Relaxed surfaces of ErAu2 (I4/mmm)

Miller indices refer to the conventional cell with roughly a = 3.7 Å, c = 8.9 Å. A slab's termination, or an adsorbate's site, needn't be the most stable one. Unless it was free, the lattice is the bulk crystal's, which may come from another functional.

A (110) slab (12 Au and 6 Er atoms), relaxed in r2SCAN:
18
Lattice="5.1699 0 0 -2.5439 4.5007 0 0 0 28.3071" pbc="T T F"
Er 0 0 7.631
Au 2.577 1.513 7.691
Au 0.049 2.988 7.691
Au 3.916 0.732 10.242
Er 1.313 2.25 10.248
Au -1.29 3.769 10.242
Er 0 0 12.851
Au 2.584 1.509 12.851
Au 0.042 2.992 12.851
Au 3.899 0.741 15.456
Er 1.313 2.25 15.456
Au -1.273 3.759 15.456
Er 0 0 18.059
Au 2.567 1.519 18.066
Au 0.059 2.982 18.066
Au 3.906 0.738 20.616
Au -1.28 3.763 20.616
Er 1.313 2.25 20.676

A (112) slab (14 Au and 7 Er atoms), relaxed in r2SCAN:
21
Lattice="5.1699 0 0 0 5.2108 0 0 0 30.2636" pbc="T T F"
Au 2.479 0 7.878
Er 3.873 2.605 8.422
Au 5.11 0 9.085
Au 1.291 2.605 9.786
Er 2.525 0 10.652
Au 3.825 2.605 11.326
Au 5.121 0 12.165
Er 1.229 2.605 12.878
Au 2.498 0 13.633
Au 3.817 2.605 14.389
Er 5.088 0 15.132
Au 1.189 2.605 15.875
Au 2.507 0 16.631
Er 3.776 2.605 17.386
Au 5.054 0 18.099
Au 1.181 2.605 18.938
Er 2.481 0 19.612
Au 3.715 2.605 20.478
Au 5.065 0 21.178
Er 1.132 2.605 21.842
Au 2.527 0 22.385

A (103) slab (14 Au and 7 Er atoms), relaxed in r2SCAN:
21
Lattice="3.6846 0 0 -1.8423 7.1054 0 0 0 29.2027" pbc="T T F"
Au -0.001 3.649 7.541
Au 1.845 6.006 7.632
Er 1.841 1.384 7.763
Er 0 5.58 9.916
Au -0.001 0.83 9.988
Au 1.842 3.215 10.022
Au 1.843 0.362 12.303
Er 0 2.74 12.299
Au 1.843 5.105 12.253
Au 1.842 2.234 14.597
Au 0.001 4.632 14.605
Er 1.842 6.986 14.601
Au -0.001 1.761 16.95
Er 1.842 4.126 16.903
Au 0 6.504 16.899
Au 0 3.651 19.18
Au 1.843 6.037 19.214
Er 1.843 1.286 19.287
Er 0.002 5.482 21.44
Au -0.002 0.86 21.57
Au 1.844 3.217 21.662

A (001) slab (8 Au and 4 Er atoms), relaxed in r2SCAN:
12
Lattice="3.6846 0 0 0 3.6846 0 0 0 31.6157" pbc="T T F"
Au 0 0 7.646
Er 1.842 1.842 9.083
Au 0 0 10.594
Au 1.842 1.842 12.078
Er 0 0 13.588
Au 1.842 1.842 15.043
Au 0 0 16.572
Er 1.842 1.842 18.028
Au 0 0 19.537
Au 1.842 1.842 21.021
Er 0 0 22.532
Au 1.842 1.842 23.97

A (111) slab (20 Au and 10 Er atoms), relaxed in r2SCAN:
30
Lattice="5.2108 0 0 -2.6054 9.3031 0 0 0 27.3584" pbc="T T F"
Au -0.001 2.835 7.932
Er 2.604 4.291 8.139
Au -0.002 5.691 8.489
Au 2.6 7.109 8.924
Er -0.006 8.544 9.267
Au -0.007 0.601 9.648
Au 2.602 2.11 10.048
Er -0.002 3.533 10.61
Au 2.602 4.917 10.978
Au -0.002 6.443 11.401
Er 2.603 7.855 11.774
Au -0.002 9.271 12.146
Au -0.001 1.41 12.68
Er 2.605 2.808 13.075
Au -0.001 4.243 13.505
Au 2.606 5.699 13.853
Er 0.001 7.134 14.283
Au 2.607 8.532 14.679
Au 2.607 0.671 15.212
Er 0.002 2.087 15.585
Au 2.608 3.499 15.957
Au 0.003 5.025 16.381
Er 2.608 6.409 16.748
Au 0.003 7.831 17.31
Au 0.007 0.037 17.71
Er 2.612 1.397 18.092
Au 0.006 2.833 18.434
Au 2.608 4.25 18.87
Er 0.001 5.65 19.22
Au 2.607 7.106 19.426

A (321) slab (22 Au and 11 Er atoms), relaxed in r2SCAN:
33
Lattice="5.1699 0 0 -1.3952 11.5496 0 0 0 26.1141" pbc="T T F"
Au -0.216 3.165 7.718
Er 2.467 4.525 8.076
Au -0.108 5.963 8.444
Au 2.455 7.337 8.764
Er -0.098 8.796 9
Au 2.509 10.21 9.383
Au 1.275 0.093 9.699
Er 3.902 1.578 9.885
Au 1.339 3.005 10.286
Au 3.811 4.496 10.754
Er 1.225 5.98 11.085
Au 3.828 7.459 11.413
Au 1.167 8.889 11.715
Er 3.775 10.385 12.02
Au 2.604 0.321 12.352
Au -0.046 1.761 12.636
Er 2.544 3.209 13.057
Au -0.036 4.658 13.478
Au 2.483 6.097 13.762
Er -0.083 7.583 14.094
Au 2.525 9.079 14.399
Au -0.135 10.509 14.701
Er 3.862 0.438 15.029
Au 1.277 1.922 15.36
Au 3.748 3.413 15.828
Er 1.185 4.84 16.229
Au 3.813 6.325 16.416
Au 1.183 7.758 16.731
Er 3.79 9.172 17.115
Au 1.237 10.631 17.35
Au 0.026 0.456 17.67
Er 2.62 1.894 18.038
Au 0.133 3.253 18.396

A (323) slab (22 Au and 11 Er atoms), relaxed in r2SCAN:
33
Lattice="7.3403 0 0 2.8322 8.5447 0 0 0 24.9578" pbc="T T F"
Au 6.507 4.396 7.667
Er 7.498 7.132 7.785
Au 5.495 1.535 7.91
Er 0.941 2.106 8.6
Au 1.879 4.963 8.706
Au 2.811 7.836 8.652
Au 5.562 8.443 9.445
Er 4.611 5.602 9.492
Au 3.598 2.794 9.59
Er 5.47 0.629 10.58
Au 6.457 3.455 10.566
Au 7.333 6.348 10.585
Au 0.912 1.311 11.442
Er 1.857 4.154 11.528
Au 2.813 6.989 11.532
Au 4.624 4.874 12.389
Er 5.549 7.694 12.479
Au 3.641 1.97 12.569
Er 6.408 2.689 13.43
Au 8.285 8.399 13.426
Au 7.353 5.533 13.516
Au 0.932 0.495 14.373
Au 1.808 3.388 14.392
Er 2.795 6.215 14.378
Au 4.667 4.049 15.367
Er 3.654 1.242 15.465
Au 5.536 6.945 15.513
Au 6.387 1.881 16.252
Au 8.286 7.552 16.306
Er 7.324 4.737 16.358
Au 2.77 5.309 17.048
Er 3.599 8.257 17.173
Au 1.758 2.448 17.291

A (213) slab (20 Au and 10 Er atoms), relaxed in r2SCAN:
30
Lattice="5.1699 0 0 1.313 8.1337 0 0 0 28.2733" pbc="T T F"
Au 6.357 7.419 7.702
Er 3.903 1.958 7.771
Au 2.401 4.634 7.865
Au 1.325 1.502 8.996
Er 3.861 6.889 9.036
Au 5.068 4.183 9.114
Au 3.823 1.061 10.525
Er 2.512 3.756 10.551
Au 1.254 6.487 10.563
Au 3.818 6.084 11.915
Er 1.24 0.634 11.976
Au 5.106 3.326 12.025
Au 3.819 0.218 13.427
Au 2.491 2.914 13.435
Er 1.235 5.646 13.403
Au 3.827 5.246 14.838
Au 2.499 7.943 14.847
Er 5.084 2.514 14.87
Au 1.212 4.834 16.248
Er 5.078 7.526 16.298
Au 2.501 2.076 16.359
Au 5.065 1.673 17.711
Er 3.806 4.404 17.722
Au 2.495 7.099 17.748
Er 2.457 1.271 19.237
Au 1.25 3.977 19.16
Au 4.993 6.659 19.277
Au 3.918 3.526 20.409
Er 2.416 6.202 20.503
Au 5.131 0.742 20.571

A (114) slab (18 Au and 9 Er atoms), relaxed in r2SCAN:
27
Lattice="5.2108 0 0 2.6054 6.8624 0 0 0 31.0749" pbc="T T F"
Au 5.211 1.77 7.863
Er 2.605 2.911 8.854
Au 5.211 6.843 9.311
Au 5.211 3.985 9.781
Er 5.211 0.918 10.486
Au 2.605 4.869 10.989
Au 2.605 1.921 11.572
Er 5.211 5.803 12.114
Au 5.211 2.862 12.747
Au 2.605 6.732 13.271
Er 2.605 3.829 13.855
Au 2.605 0.877 14.424
Au 5.211 4.799 14.956
Er 5.211 1.855 15.537
Au 2.605 5.772 16.119
Au 2.605 2.832 16.651
Er 5.211 6.743 17.22
Au 5.211 3.839 17.804
Au 5.211 0.847 18.328
Er 2.605 4.768 18.961
Au 2.605 1.788 19.502
Au 5.211 5.703 20.086
Er 5.211 2.791 20.589
Au 2.605 6.586 21.294
Au 2.605 3.728 21.764
Er 2.605 0.798 22.221
Au 5.211 1.939 23.212

A (215) slab (20 Au and 10 Er atoms), relaxed in r2SCAN:
30
Lattice="7.3403 0 0 -2.7165 6.8192 0 0 0 26.9623" pbc="T T F"
Au -1.17 5.596 7.839
Er -0.922 2.65 8.198
Au 3.58 6.617 8.345
Au 3.675 3.576 8.856
Er 3.651 0.509 9.199
Au 0.977 4.38 9.512
Au 0.945 1.428 10.02
Er -1.844 5.257 10.495
Au 5.467 2.262 10.881
Au 2.719 6.104 11.269
Er 2.694 3.147 11.628
Au 2.71 0.192 12.031
Au -0.051 4.006 12.523
Er -0.056 1.03 12.882
Au 4.522 4.875 13.268
Au 4.552 1.913 13.695
Er 1.789 5.757 14.08
Au 1.785 2.782 14.439
Au -0.976 6.596 14.931
Er -0.96 3.641 15.334
Au 6.355 0.684 15.694
Au 3.608 4.526 16.082
Er 3.578 1.531 16.468
Au 0.789 5.36 16.942
Au 0.756 2.408 17.45
Er -1.918 6.279 17.763
Au 5.4 3.212 18.106
Au 5.494 0.171 18.617
Er 2.656 4.138 18.764
Au 2.904 1.192 19.123

A (323) slab (44 Au and 22 Er atoms), relaxed in r2SCAN:
66
Lattice="9.0019 0 0 4.3829 13.9351 0 0 0 25.9243" pbc="T T F"
Au 10.615 9.139 7.721
Er 4.511 9.032 7.819
Au 7.578 9.172 7.93
Au 12.804 13.694 8.621
Au 3.017 6.697 8.706
Au 6.031 6.745 8.669
Er 9.016 6.739 8.655
Er 6.708 13.62 8.697
Au 9.765 13.796 8.854
Er 4.506 4.332 9.527
Au 5.19 11.264 9.5
Er 11.173 11.314 9.539
Au 1.52 4.377 9.61
Au 7.497 4.382 9.623
Au 8.206 11.371 9.622
Au 2.954 1.927 10.387
Er 8.961 1.946 10.411
Au 6.001 2.048 10.517
Er 6.715 8.949 10.613
Au 9.718 8.901 10.602
Au 3.731 8.954 10.629
Er 2.231 6.508 11.537
Au 5.21 6.486 11.535
Au 8.248 6.56 11.516
Au 5.908 13.49 11.485
Er 8.905 13.511 11.532
Au 11.914 13.468 11.524
Au 3.751 4.101 12.389
Au 10.469 11.094 12.411
Er 6.736 4.106 12.451
Au 9.724 4.087 12.461
Er 4.44 11.092 12.53
Au 7.407 11.109 12.602
Au 8.287 1.704 13.323
Er 2.253 1.721 13.395
Au 5.226 1.719 13.513
Au 2.942 8.712 13.536
Au 5.971 8.727 13.463
Er 8.959 8.707 13.474
Er 4.462 6.305 14.388
Au 7.446 6.253 14.408
Au 10.484 6.327 14.39
Er 11.172 13.238 14.392
Au 5.167 13.258 14.44
Au 8.163 13.28 14.401
Au 2.962 3.86 15.296
Au 5.976 3.912 15.322
Er 8.979 3.864 15.311
Au 9.694 10.765 15.407
Au 3.738 10.886 15.537
Er 6.734 10.867 15.513
Au 7.488 1.442 16.302
Au 5.172 8.437 16.315
Au 8.197 8.431 16.302
Au 1.502 1.549 16.424
Er 4.522 1.499 16.386
Er 11.188 8.481 16.398
Au 10.312 12.952 17.07
Au 3.676 6.116 17.219
Er 4.368 13.128 17.227
Er 6.678 6.074 17.269
Au 9.663 6.068 17.255
Au 7.273 13.055 17.303
Au 8.116 3.641 17.995
Er 2.181 3.781 18.106
Au 5.079 3.674 18.203

A (211) slab (20 Au and 10 Er atoms), relaxed in r2SCAN:
30
Lattice="5.1699 0 0 1.2308 7.2364 0 0 0 30.9512" pbc="T T F"
Au 4.969 2.964 7.76
Er 2.481 4.278 8.279
Au 5.082 5.649 8.816
Au 2.489 6.972 9.319
Er 3.889 1.16 9.742
Au 1.325 2.515 10.285
Au 3.793 3.931 10.939
Er 1.226 5.365 11.447
Au 3.822 6.777 11.996
Au 5.11 0.934 12.468
Er 2.533 2.319 13.047
Au 5.125 3.723 13.595
Au 2.501 5.108 14.121
Er 5.088 6.521 14.664
Au 1.27 0.7 15.204
Au 3.818 2.07 15.747
Er 1.23 3.485 16.287
Au 3.817 4.898 16.831
Au 1.193 6.283 17.356
Er 2.555 0.451 17.904
Au 5.147 1.836 18.483
Au 2.497 3.229 18.955
Er 5.093 4.641 19.504
Au 2.525 6.075 20.013
Au 3.762 0.254 20.666
Er 1.199 1.61 21.209
Au 3.83 3.034 21.633
Au 1.236 4.357 22.136
Er 3.837 5.728 22.672
Au 1.35 7.042 23.191
